Relaxed crystal structures

ZrTa2C (I4/mmm), relaxed in r2SCAN:
{"group": "I4/mmm", "cell": {"a": 3.375, "c": 11.439}, "sites": [["Zr", "2a", 0, 0, 0], ["C", "2b", 0, 0, 0.5], ["Ta", "4e", 0, 0, 0.3152]]}

ZrTa2C (P4/nmm), relaxed in r2SCAN:
{"group": "P4/nmm", "origin": 2, "cell": {"a": 3.345, "c": 11.368}, "sites": [["Zr", "2c", 0.25, 0.25, 0.0985], ["Ta", "2c", 0.25, 0.25, 0.429], ["Ta", "2c", 0.25, 0.25, 0.7106], ["C", "2c", 0.25, 0.25, 0.8963]]}
